Relaxed surfaces of Ca5Ni9As7 (P-6)

Miller indices refer to the conventional cell with roughly a = 10.0 Å, c = 4.0 Å. A slab's termination, or an adsorbate's site, needn't be the most stable one. Unless it was free, the lattice is the bulk crystal's, which may come from another functional.

A (10-10) slab (7 As, 5 Ca and 9 Ni atoms), relaxed in r2SCAN with the first 9 atoms held:
21
Lattice="3.9228 0 0 0 10.1781 0 0 0 22.3313" pbc="T T F"
As 1.961 3.778 9.856
Ni 0 2.433 10.165
Ni 1.961 7.296 10.209
Ca 1.961 0 10.76
As 0 8.004 11.311
Ca 0 5.167 11.588
Ni 1.961 2.99 12.083
As 0 1.564 12.368
Ni 1.961 7.538 12.688
As 1.961 7.416 7.901
Ni 1.961 9.681 8.001
Ca 0 5.237 8.163
As 0 0.671 8.379
Ni 1.961 1.866 8.616
Ni 0 8.345 8.909
Ni 0 9.448 13.172
Ni 1.961 0.953 13.504
As 1.961 5.07 13.794
As 1.961 9.109 14.509
Ca 0 3.14 14.674
Ca 0 6.953 14.83

A (10-10) slab (7 As, 5 Ca and 9 Ni atoms), relaxed in r2SCAN with the first 11 atoms held:
21
Lattice="3.9228 0 0 0 10.1781 0 0 0 22.3313" pbc="T T F"
As 1.961 7.416 6.651
Ni 1.961 9.681 6.751
Ca 0 5.237 6.913
As 0 0.671 7.129
Ni 1.961 1.866 7.366
Ni 0 8.345 7.659
As 1.961 3.778 8.606
Ni 0 2.433 8.915
Ni 1.961 7.296 8.959
Ca 1.961 0 9.51
As 0 8.004 10.061
Ca 0 5.097 10.572
Ni 1.961 2.875 10.784
As 0 1.53 11.097
Ni 1.961 7.916 11.373
Ni 0 9.458 11.987
Ni 1.961 0.892 12.244
As 1.961 4.83 12.806
As 1.961 9.133 13.385
Ca 0 2.897 13.546
Ca 0 6.888 13.534

A (10-10) slab (7 As, 5 Ca and 9 Ni atoms), relaxed in r2SCAN with the first 11 atoms held:
21
Lattice="3.9228 0 0 0 10.1781 0 0 0 22.3313" pbc="T T F"
Ca 0 6.953 6.252
Ca 0 3.14 6.407
As 1.961 9.109 6.572
As 1.961 5.07 7.288
Ni 1.961 0.953 7.577
Ni 0 9.448 7.909
Ni 1.961 7.538 8.393
As 0 1.564 8.713
Ni 1.961 2.99 8.998
Ca 0 5.167 9.493
As 0 8.004 9.77
Ca 1.961 0.007 10.328
Ni 0 2.446 10.92
Ni 1.961 7.293 10.911
As 1.961 3.794 11.241
Ni 0 8.36 12.184
Ni 1.961 1.878 12.468
As 0 0.685 12.707
Ca 0 5.261 12.923
Ni 1.961 9.698 13.091
As 1.961 7.437 13.21

A (10-10) slab with H added as an adsorbate (14 As, 10 Ca, 1 H and 18 Ni atoms), relaxed in r2SCAN with the first 22 atoms held:
43
Lattice="7.8457 0 0 0 10.1781 0 0 0 22.3313" pbc="T T F"
As 1.961 7.416 6.651
As 5.884 7.416 6.651
Ni 1.961 9.681 6.751
Ni 5.884 9.681 6.751
Ca 0 5.237 6.913
Ca 3.923 5.237 6.913
As 0 0.671 7.129
As 3.923 0.671 7.129
Ni 1.961 1.866 7.366
Ni 5.884 1.866 7.366
Ni 0 8.345 7.659
Ni 3.923 8.345 7.659
As 1.961 3.778 8.606
As 5.884 3.778 8.606
Ni 0 2.433 8.915
Ni 3.923 2.433 8.915
Ni 1.961 7.296 8.959
Ni 5.884 7.296 8.959
Ca 1.961 0 9.51
Ca 5.884 0 9.51
As 0 8.004 10.061
As 3.923 8.004 10.061
Ca 4.02 5.113 10.584
Ca 7.749 5.113 10.584
Ni 5.884 2.722 10.658
Ni 1.962 2.902 10.79
As 0.03 1.544 11.126
As 3.893 1.544 11.126
Ni 5.884 7.924 11.378
Ni 1.961 7.606 11.459
Ni 0.027 9.456 11.959
Ni 3.896 9.456 11.959
Ni 5.884 0.908 12.24
Ni 1.961 1.031 12.494
As 1.961 5.156 12.613
As 5.884 4.975 13.003
As 1.961 9.087 13.282
As 5.884 9.168 13.368
Ca 0.072 3.066 13.533
Ca 3.851 3.066 13.533
Ca 3.959 6.983 13.674
Ca 7.81 6.983 13.674
H 1.961 1.789 13.904

A (10-10) slab with H added as an adsorbate (14 As, 10 Ca, 1 H and 18 Ni atoms), relaxed in r2SCAN with the first 22 atoms held:
43
Lattice="7.8457 0 0 0 10.1781 0 0 0 22.3313" pbc="T T F"
As 1.961 7.416 6.651
As 5.884 7.416 6.651
Ni 1.961 9.681 6.751
Ni 5.884 9.681 6.751
Ca 0 5.237 6.913
Ca 3.923 5.237 6.913
As 0 0.671 7.129
As 3.923 0.671 7.129
Ni 1.961 1.866 7.366
Ni 5.884 1.866 7.366
Ni 0 8.345 7.659
Ni 3.923 8.345 7.659
As 1.961 3.778 8.606
As 5.884 3.778 8.606
Ni 0 2.433 8.915
Ni 3.923 2.433 8.915
Ni 1.961 7.296 8.959
Ni 5.884 7.296 8.959
Ca 1.961 0 9.51
Ca 5.884 0 9.51
As 0 8.004 10.061
As 3.923 8.004 10.061
Ca 4.047 5.106 10.591
Ca 7.721 5.106 10.592
Ni 5.884 2.76 10.687
Ni 1.962 2.949 10.823
As 0.012 1.567 11.143
As 3.911 1.567 11.143
Ni 5.884 7.93 11.367
Ni 1.961 7.553 11.46
Ni 0.016 9.447 11.968
Ni 3.907 9.447 11.968
Ni 1.961 0.875 12.195
Ni 5.884 0.89 12.227
As 1.962 5.164 12.528
As 5.884 4.845 13.031
As 1.962 9.051 13.269
As 5.884 9.143 13.363
Ca 0.196 3.019 13.679
Ca 3.727 3.019 13.679
Ca 3.975 6.92 13.655
Ca 7.794 6.92 13.655
H 1.962 2.663 14.932

A (10-10) slab with H added as an adsorbate (14 As, 10 Ca, 1 H and 18 Ni atoms), relaxed in r2SCAN with the first 22 atoms held:
43
Lattice="7.8457 0 0 0 10.1781 0 0 0 22.3313" pbc="T T F"
Ca 0 6.953 6.252
Ca 3.923 6.953 6.252
Ca 0 3.14 6.407
Ca 3.923 3.14 6.407
As 1.961 9.109 6.572
As 5.884 9.109 6.572
As 1.961 5.07 7.288
As 5.884 5.07 7.288
Ni 1.961 0.953 7.577
Ni 5.884 0.953 7.577
Ni 0 9.448 7.909
Ni 3.923 9.448 7.909
Ni 1.961 7.538 8.393
Ni 5.884 7.538 8.393
As 0 1.564 8.713
As 3.923 1.564 8.713
Ni 1.961 2.99 8.998
Ni 5.884 2.99 8.998
Ca 0 5.167 9.493
Ca 3.923 5.167 9.493
As 0 8.004 9.77
As 3.923 8.004 9.77
Ca 5.884 0.008 10.328
Ca 1.961 0.048 10.371
Ni -0.001 2.428 10.924
Ni 3.923 2.428 10.924
Ni 1.961 7.297 10.904
Ni 5.884 7.3 10.91
As 1.961 3.733 11.155
As 5.884 3.813 11.25
Ni 0.006 8.36 12.192
Ni 3.916 8.36 12.192
Ni 5.884 1.897 12.477
As 0.007 0.726 12.718
As 3.916 0.726 12.718
Ni 1.961 2.152 12.823
Ca 0.102 5.061 13.052
Ca 3.82 5.061 13.052
Ni 5.884 9.692 13.073
Ni 1.961 9.757 13.104
As 5.884 7.402 13.199
As 1.961 7.455 13.193
H 1.961 3.395 13.845

A (10-10) slab with CO added as an adsorbate (14 As, 1 C, 10 Ca, 18 Ni and 1 O atoms), relaxed in r2SCAN with the first 22 atoms held:
44
Lattice="7.8457 0 0 0 10.1781 0 0 0 22.3313" pbc="T T F"
Ca 0 6.953 6.252
Ca 3.923 6.953 6.252
Ca 0 3.14 6.407
Ca 3.923 3.14 6.407
As 1.961 9.109 6.572
As 5.884 9.109 6.572
As 1.961 5.07 7.288
As 5.884 5.07 7.288
Ni 1.961 0.953 7.577
Ni 5.884 0.953 7.577
Ni 0 9.448 7.909
Ni 3.923 9.448 7.909
Ni 1.961 7.538 8.393
Ni 5.884 7.538 8.393
As 0 1.564 8.713
As 3.923 1.564 8.713
Ni 1.961 2.99 8.998
Ni 5.884 2.99 8.998
Ca 0 5.167 9.493
Ca 3.923 5.167 9.493
As 0 8.004 9.77
As 3.923 8.004 9.77
Ca 5.885 0.006 10.313
Ca 1.965 0.056 10.374
Ni 1.962 7.296 10.896
Ni 5.885 7.297 10.908
Ni 0.02 2.414 10.955
Ni 3.903 2.415 10.963
As 1.96 3.748 11.188
As 5.887 3.787 11.25
Ni 0.01 8.368 12.179
Ni 3.917 8.375 12.174
Ni 5.888 1.872 12.47
As 7.844 0.662 12.637
As 3.944 0.655 12.655
Ni 1.989 2.141 12.924
Ca 0.02 5.21 13.03
Ca 3.88 5.171 12.979
Ni 5.893 9.677 13.083
Ni 1.965 9.753 13.114
As 5.875 7.414 13.199
As 1.97 7.466 13.183
C 1.588 3.131 14.276
O 0.952 3.907 14.908

A (10-10) slab with CO added as an adsorbate (14 As, 1 C, 10 Ca, 18 Ni and 1 O atoms), relaxed in r2SCAN with the first 22 atoms held:
44
Lattice="7.8457 0 0 0 10.1781 0 0 0 22.3313" pbc="T T F"
As 1.961 7.416 6.651
As 5.884 7.416 6.651
Ni 1.961 9.681 6.751
Ni 5.884 9.681 6.751
Ca 0 5.237 6.913
Ca 3.923 5.237 6.913
As 0 0.671 7.129
As 3.923 0.671 7.129
Ni 1.961 1.866 7.366
Ni 5.884 1.866 7.366
Ni 0 8.345 7.659
Ni 3.923 8.345 7.659
As 1.961 3.778 8.606
As 5.884 3.778 8.606
Ni 0 2.433 8.915
Ni 3.923 2.433 8.915
Ni 1.961 7.296 8.959
Ni 5.884 7.296 8.959
Ca 1.961 0 9.51
Ca 5.884 0 9.51
As 0 8.004 10.061
As 3.923 8.004 10.061
Ca 3.971 5.131 10.528
Ca 7.783 5.128 10.531
Ni 5.893 2.768 10.679
Ni 1.965 2.86 10.832
As 0.019 1.548 11.137
As 3.918 1.55 11.117
Ni 1.96 7.537 11.432
Ni 5.877 7.838 11.403
Ni 3.89 9.468 11.94
Ni 0.022 9.471 11.95
Ni 5.877 0.941 12.259
As 1.946 5.156 12.617
Ni 1.986 1.063 12.652
As 5.86 5.113 12.829
As 1.957 9.009 13.226
As 5.878 9.178 13.346
Ca 3.918 3.163 13.486
Ca 7.772 3.175 13.509
Ca 3.938 7.01 13.683
Ca 7.805 7.007 13.677
C 1.816 1.615 14.271
O 1.246 1.889 15.284

A (10-10) slab with CO added as an adsorbate (14 As, 1 C, 10 Ca, 18 Ni and 1 O atoms), relaxed in r2SCAN with the first 22 atoms held:
44
Lattice="7.8457 0 0 0 10.1781 0 0 0 22.3313" pbc="T T F"
Ca 0 6.953 6.252
Ca 3.923 6.953 6.252
Ca 0 3.14 6.407
Ca 3.923 3.14 6.407
As 1.961 9.109 6.572
As 5.884 9.109 6.572
As 1.961 5.07 7.288
As 5.884 5.07 7.288
Ni 1.961 0.953 7.577
Ni 5.884 0.953 7.577
Ni 0 9.448 7.909
Ni 3.923 9.448 7.909
Ni 1.961 7.538 8.393
Ni 5.884 7.538 8.393
As 0 1.564 8.713
As 3.923 1.564 8.713
Ni 1.961 2.99 8.998
Ni 5.884 2.99 8.998
Ca 0 5.167 9.493
Ca 3.923 5.167 9.493
As 0 8.004 9.77
As 3.923 8.004 9.77
Ca 5.884 0.004 10.31
Ca 1.961 0.055 10.367
Ni 1.961 7.301 10.895
Ni 5.884 7.29 10.907
Ni 0.016 2.416 10.955
Ni 3.907 2.416 10.955
As 1.961 3.742 11.181
As 5.884 3.801 11.265
Ni 0.002 8.374 12.171
Ni 3.921 8.374 12.171
Ni 5.884 1.875 12.47
As 3.939 0.655 12.642
As 7.829 0.655 12.642
Ni 1.961 2.124 12.896
Ca 0.077 5.199 13.036
Ca 3.846 5.199 13.036
Ni 5.884 9.671 13.084
Ni 1.961 9.763 13.097
As 5.884 7.404 13.198
As 1.961 7.497 13.177
C 1.961 3.246 14.185
O 1.961 4.323 14.708

A (10-10) slab (14 As, 10 Ca and 18 Ni atoms), relaxed in r2SCAN with the first 22 atoms held:
42
Lattice="7.8457 0 0 0 10.1781 0 0 0 22.3313" pbc="T T F"
As 1.961 7.416 6.651
As 5.884 7.416 6.651
Ni 1.961 9.681 6.751
Ni 5.884 9.681 6.751
Ca 0 5.237 6.913
Ca 3.923 5.237 6.913
As 0 0.671 7.129
As 3.923 0.671 7.129
Ni 1.961 1.866 7.366
Ni 5.884 1.866 7.366
Ni 0 8.345 7.659
Ni 3.923 8.345 7.659
As 1.961 3.778 8.606
As 5.884 3.778 8.606
Ni 0 2.433 8.915
Ni 3.923 2.433 8.915
Ni 1.961 7.296 8.959
Ni 5.884 7.296 8.959
Ca 1.961 0 9.51
Ca 5.884 0 9.51
As 0 8.004 10.061
As 3.923 8.004 10.061
Ca 3.924 5.096 10.572
Ca 7.845 5.096 10.572
Ni 1.961 2.878 10.788
Ni 5.884 2.877 10.787
As 0 1.531 11.097
As 3.923 1.531 11.097
Ni 1.961 7.915 11.373
Ni 5.884 7.918 11.372
Ni 0 9.46 11.988
Ni 3.922 9.46 11.988
Ni 1.961 0.895 12.245
Ni 5.884 0.895 12.244
As 1.961 4.83 12.804
As 5.884 4.829 12.806
As 1.961 9.135 13.386
As 5.884 9.136 13.385
Ca 0.001 2.895 13.548
Ca 3.922 2.896 13.548
Ca -0.001 6.889 13.532
Ca 3.924 6.889 13.532

A (10-10) slab (14 As, 10 Ca and 18 Ni atoms), relaxed in HSE06+D4 with the first 22 atoms held:
42
Lattice="7.8457 0 0 0 10.1781 0 0 0 22.3313" pbc="T T F"
As 1.961 7.416 6.651
As 5.884 7.416 6.651
Ni 1.961 9.681 6.751
Ni 5.884 9.681 6.751
Ca 0 5.237 6.913
Ca 3.923 5.237 6.913
As 0 0.671 7.129
As 3.923 0.671 7.129
Ni 1.961 1.866 7.366
Ni 5.884 1.866 7.366
Ni 0 8.345 7.659
Ni 3.923 8.345 7.659
As 1.961 3.778 8.606
As 5.884 3.778 8.606
Ni 0 2.433 8.915
Ni 3.923 2.433 8.915
Ni 1.961 7.296 8.959
Ni 5.884 7.296 8.959
Ca 1.961 0 9.51
Ca 5.884 0 9.51
As 0 8.004 10.061
As 3.923 8.004 10.061
Ca 0 5.089 10.55
Ca 3.923 5.089 10.55
Ni 1.961 2.841 10.717
Ni 5.884 2.841 10.717
As 0 1.529 11.069
As 3.923 1.529 11.069
Ni 1.961 7.92 11.361
Ni 5.884 7.92 11.361
Ni 0 9.478 11.931
Ni 3.923 9.478 11.931
Ni 1.961 0.91 12.216
Ni 5.884 0.91 12.216
As 1.961 4.882 12.779
As 5.884 4.882 12.779
As 1.961 9.157 13.329
As 5.884 9.157 13.329
Ca 0 2.948 13.483
Ca 3.923 2.948 13.483
Ca 0 6.928 13.492
Ca 3.923 6.928 13.492

A (10-10) slab with H added as an adsorbate (14 As, 10 Ca, 1 H and 18 Ni atoms), relaxed in HSE06+D4 with the first 22 atoms held:
43
Lattice="7.8457 0 0 0 10.1781 0 0 0 22.3313" pbc="T T F"
As 1.961 7.416 6.651
As 5.884 7.416 6.651
Ni 1.961 9.681 6.751
Ni 5.884 9.681 6.751
Ca 0 5.237 6.913
Ca 3.923 5.237 6.913
As 0 0.671 7.129
As 3.923 0.671 7.129
Ni 1.961 1.866 7.366
Ni 5.884 1.866 7.366
Ni 0 8.345 7.659
Ni 3.923 8.345 7.659
As 1.961 3.778 8.606
As 5.884 3.778 8.606
Ni 0 2.433 8.915
Ni 3.923 2.433 8.915
Ni 1.961 7.296 8.959
Ni 5.884 7.296 8.959
Ca 1.961 0 9.51
Ca 5.884 0 9.51
As 0 8.004 10.061
As 3.923 8.004 10.061
Ni 5.884 2.744 10.649
Ca 3.987 5.107 10.551
Ca 7.782 5.107 10.551
Ni 1.962 2.838 10.724
As 0.015 1.535 11.082
As 3.908 1.535 11.082
Ni 1.961 7.706 11.428
Ni 5.884 7.917 11.36
Ni 0.028 9.466 11.912
Ni 3.895 9.467 11.912
Ni 5.884 0.91 12.21
Ni 1.961 1.016 12.456
As 1.961 5.181 12.624
As 5.884 4.971 12.895
As 1.961 9.119 13.263
As 5.884 9.174 13.307
Ca 0.093 3.081 13.464
Ca 3.83 3.081 13.464
Ca 3.963 6.995 13.606
Ca 7.805 6.995 13.605
H 1.961 1.792 13.866

A (10-10) slab with CO added as an adsorbate (14 As, 1 C, 10 Ca, 18 Ni and 1 O atoms), relaxed in HSE06+D4 with the first 22 atoms held:
44
Lattice="7.8457 0 0 0 10.1781 0 0 0 22.3313" pbc="T T F"
As 1.961 7.416 6.651
As 5.884 7.416 6.651
Ni 1.961 9.681 6.751
Ni 5.884 9.681 6.751
Ca 0 5.237 6.913
Ca 3.923 5.237 6.913
As 0 0.671 7.129
As 3.923 0.671 7.129
Ni 1.961 1.866 7.366
Ni 5.884 1.866 7.366
Ni 0 8.345 7.659
Ni 3.923 8.345 7.659
As 1.961 3.778 8.606
As 5.884 3.778 8.606
Ni 0 2.433 8.915
Ni 3.923 2.433 8.915
Ni 1.961 7.296 8.959
Ni 5.884 7.296 8.959
Ca 1.961 0 9.51
Ca 5.884 0 9.51
As 0 8.004 10.061
As 3.923 8.004 10.061
Ca 3.945 5.123 10.5
Ca 7.808 5.12 10.504
Ni 1.958 2.765 10.744
Ni 5.885 2.803 10.696
As 3.932 1.539 11.067
As 7.836 1.545 11.085
Ni 1.969 7.563 11.431
Ni 5.884 7.887 11.374
Ni 0.043 9.488 11.919
Ni 3.881 9.473 11.911
Ni 5.873 0.927 12.225
Ni 1.983 1.031 12.619
As 1.947 5.22 12.635
As 5.861 5.072 12.764
As 1.962 8.991 13.204
As 5.88 9.181 13.297
Ca 3.89 3.174 13.404
Ca 7.808 3.195 13.431
Ca 3.971 7.017 13.645
Ca 7.778 7.016 13.637
C 1.783 1.53 14.231
O 1.337 1.811 15.283

A (10-10) slab (14 As, 10 Ca and 18 Ni atoms), relaxed in r2SCAN with the first 18 atoms held:
42
Lattice="3.9228 0 0 0 10.1781 0 0 0 31.1458" pbc="T T F"
Ni 1.961 2.99 12.083
As 0 1.564 12.368
Ni 1.961 7.538 12.688
Ni 0 9.478 13.165
Ni 1.961 0.964 13.532
As 1.961 5.089 13.699
As 1.961 9.073 14.484
Ca 0 3.222 14.687
Ca 0 6.878 14.821
Ni 1.961 4.74 16.324
Ca 0 0 16.637
As 1.961 2.417 16.756
As 0 5.699 17.417
Ni 1.961 7.007 17.355
Ni 0 3.357 17.766
As 1.961 8.867 18.67
Ni 1.961 2.207 19.024
Ni 0 7.522 18.979
As 1.961 7.441 7.871
Ni 1.961 9.703 8.005
Ca 0 5.265 8.179
As 0 0.693 8.376
Ni 1.961 1.886 8.614
Ni 0 8.366 8.901
As 1.961 3.796 9.85
Ni 0 2.444 10.168
Ni 1.961 7.303 10.174
Ca 1.961 0.022 10.77
As 0 8.008 11.289
Ca 0 5.168 11.633
Ca 1.961 5.068 19.519
As 0 2.858 20.137
Ca 0 10.165 20.574
Ni 1.961 7.98 20.86
As 0 6.594 21.144
Ni 1.961 2.781 21.436
Ni 0 4.343 22.013
Ni 1.961 5.963 22.284
As 1.961 9.9 22.807
As 1.961 4.027 23.429
Ca 0 1.776 23.563
Ca 0 7.972 23.583

A (11-20) slab (21 As, 15 Ca and 27 Ni atoms), relaxed in r2SCAN with the first 35 atoms held:
63
Lattice="3.9228 0 0 0 17.6289 0 0 0 31.8574" pbc="T T F"
Ni 0 14.157 11.988
As 1.961 15.476 12.393
As 1.961 2.033 12.599
Ni 0 9.944 13.02
Ca 0 6.864 13.154
Ni 1.961 4.261 13.387
As 0 12.303 13.462
Ni 0 2.343 13.944
Ni 1.961 13.68 13.928
As 1.961 8.934 13.96
Ni 1.961 11.202 14.169
Ni 1.961 0.718 14.458
Ca 0 15.813 14.587
As 0 4.546 14.812
Ni 1.961 5.709 15.413
As 0 0.78 15.766
Ca 0 12.58 16.299
Ca 1.961 2.938 16.377
Ca 0 8.814 16.377
As 1.961 14.691 16.377
Ni 1.961 17.317 16.726
Ni 0 5.343 17.077
As 1.961 6.662 17.482
As 1.961 10.848 17.688
Ni 0 1.129 18.109
Ca 0 15.679 18.243
Ni 1.961 13.076 18.476
As 0 3.489 18.551
As 1.961 0.119 19.049
Ni 1.961 4.866 19.017
Ni 0 11.157 19.033
Ni 1.961 2.387 19.258
Ni 1.961 9.532 19.547
Ca 0 6.999 19.677
As 0 13.36 19.901
As 1.961 10.766 7.462
Ni 1.961 12.694 8.661
Ni 0 11.123 8.788
Ca 0 7.182 9.412
Ni 1.961 9.623 9.407
As 0 13.546 9.557
Ni 1.961 14.481 10.352
As 0 9.668 10.692
Ca 0 3.832 11.243
As 1.961 5.952 11.155
Ca 1.961 11.821 11.326
Ni 1.961 8.534 11.639
Ca 0 17.551 11.728
Ni 1.961 14.539 20.528
As 0 9.587 20.85
Ca 0 17.298 21.262
Ca 0 3.771 21.363
Ca 1.961 11.739 21.444
As 1.961 5.887 21.548
Ni 1.961 8.544 21.838
Ni 0 14.246 22.155
As 1.961 15.565 22.591
Ni 0 9.908 23.179
Ca 0 6.927 23.433
Ni 1.961 13.548 23.603
As 0 12.355 23.828
As 1.961 8.937 24.162
Ni 1.961 11.191 24.173

A (21-30) slab (28 As, 20 Ca and 36 Ni atoms), relaxed in r2SCAN with the first 52 atoms held:
84
Lattice="3.9228 0 0 0 26.9286 0 0 0 31.8522" pbc="T T F"
Ni 1.961 11.481 12.036
Ca 0 5.288 12.067
Ni 0 9.492 12.221
Ca 0 14.082 12.3
Ni 1.961 7.8 12.419
Ni 0 21.464 12.533
Ca 0 25.005 12.501
Ni 0 17.131 12.75
Ca 0 1.789 13.136
As 1.961 22.683 13.179
As 0 11.492 13.49
As 1.961 15.962 13.482
As 1.961 3.847 13.611
As 0 19.365 13.63
As 0 7.613 13.715
Ni 1.961 18.149 14.116
As 1.961 26.754 14.173
Ni 1.961 12.521 14.299
Ni 1.961 20.629 14.348
Ni 1.961 6.359 14.451
Ca 1.961 9.617 14.722
Ni 1.961 1.864 15.368
Ca 0 22.599 15.398
Ca 0 4.464 15.631
Ni 0 26.803 15.552
Ca 0 15.388 15.833
Ni 1.961 25.111 15.75
Ni 0 11.846 15.864
Ni 0 7.514 16.081
As 1.961 13.065 16.511
Ca 0 19.1 16.468
As 0 1.874 16.821
As 1.961 6.344 16.814
As 1.961 21.158 16.943
As 0 9.747 16.961
As 0 24.924 17.047
Ni 1.961 8.532 17.448
As 1.961 17.137 17.505
Ni 1.961 2.903 17.631
Ni 1.961 11.011 17.679
Ni 1.961 23.671 17.782
Ca 1.961 0 18.054
Ca 0 12.981 18.73
Ni 1.961 19.175 18.699
Ni 0 17.186 18.884
Ca 0 21.776 18.963
Ni 1.961 15.494 19.082
Ni 0 2.229 19.196
Ca 0 5.77 19.164
Ni 0 24.825 19.413
As 1.961 3.448 19.842
Ca 0 9.483 19.799
As 1.961 19.013 7.461
Ca 0 15.038 8.741
Ni 0 19.107 8.825
Ni 1.961 20.683 8.999
Ni 1.961 17.503 9.138
Ca 0 11.341 9.821
As 0 21.354 10.037
As 1.961 13.471 10.182
As 0 17.299 10.404
As 1.961 9.407 10.832
Ni 1.961 22.147 10.983
Ni 1.961 16.018 11.13
Ca 1.961 19.305 11.438
As 0 19.2 20.162
As 1.961 23.628 20.152
As 1.961 11.555 20.368
As 0 15.309 20.372
As 0 0.093 20.537
Ni 1.961 1.307 20.527
Ni 1.961 25.819 20.721
Ni 1.961 20.246 20.982
Ni 1.961 14.093 21.141
Ca 1.961 17.318 21.354
Ca 0 22.884 22.234
Ca 0 12.226 22.411
Ni 0 19.688 22.526
Ni 0 15.213 22.72
As 1.961 20.906 23.191
As 1.961 14.08 23.501
As 0 17.507 23.81
Ni 1.961 18.726 23.804
Ni 1.961 16.297 23.934

A (12-30) slab (28 As, 20 Ca and 36 Ni atoms), relaxed in r2SCAN with the first 53 atoms held:
84
Lattice="3.9228 0 0 0 26.9286 0 0 0 31.7101" pbc="T T F"
Ni 1.961 19.956 12.006
Ni 0 4.726 12.104
As 1.961 17.311 12.159
As 0 7.053 12.54
Ca 0 15.224 12.481
Ni 1.961 3.228 12.916
Ni 1.961 8.31 12.91
Ni 0 21.633 13.091
As 0 24.033 13.079
Ca 0 11.541 13.269
Ni 1.961 25.474 13.277
Ca 0 0.764 13.522
Ca 0 18.634 13.805
Ni 1.961 23.085 13.982
As 0 3.536 14.189
As 1.961 13.785 14.173
As 1.961 20.819 14.205
Ca 1.961 5.77 14.38
Ni 1.961 16.122 14.526
Ni 0 8.264 14.613
As 1.961 9.636 14.761
Ni 1.961 2.644 15.337
Ni 0 14.343 15.435
As 1.961 0 15.491
Ca 0 24.841 15.813
As 0 16.671 15.872
Ni 1.961 12.845 16.248
Ni 1.961 17.927 16.242
Ni 0 4.321 16.423
As 0 6.722 16.411
Ni 1.961 8.162 16.609
Ca 0 21.158 16.601
Ca 0 10.382 16.853
Ca 0 1.323 17.137
Ni 1.961 5.774 17.314
As 1.961 3.507 17.537
As 0 13.153 17.52
As 1.961 23.403 17.505
Ca 1.961 15.388 17.712
Ni 0 17.881 17.945
Ni 1.961 25.739 17.857
As 1.961 19.253 18.093
Ni 1.961 12.262 18.669
As 1.961 9.617 18.822
Ni 0 23.961 18.767
Ca 0 7.53 19.145
As 0 26.288 19.203
Ni 1.961 0.616 19.573
Ni 1.961 22.463 19.579
As 0 16.34 19.743
Ni 0 13.939 19.754
Ca 0 3.847 19.933
Ni 1.961 17.78 19.94
As 1.961 21.38 7.494
Ni 1.961 23.499 8.302
Ni 0 21.973 8.726
As 0 24.508 9.014
Ni 1.961 20.601 9.612
Ni 1.961 25.577 9.618
Ca 0 18.18 10.169
Ca 0 1.986 10.327
As 1.961 4.132 10.801
As 0 20.892 10.864
Ca 1.961 23.141 11.077
Ni 0 25.585 11.267
As 1.961 0.038 11.419
Ni 1.961 6.232 11.626
Ca 0 19.935 20.287
Ca 0 11.019 20.484
Ni 1.961 15.387 20.61
As 1.961 13.15 20.901
As 0 22.761 20.851
Ca 1.961 25.015 21.014
Ni 0 0.729 21.205
As 1.961 2.094 21.341
Ni 1.961 22.163 22.041
As 1.961 19.034 22.322
Ca 0 16.953 22.474
Ni 1.961 0.313 22.748
Ni 0 23.579 23.091
As 0 26.116 23.221
Ca 0 20.664 23.789
Ni 1.961 25.039 23.797
As 1.961 22.823 24.277
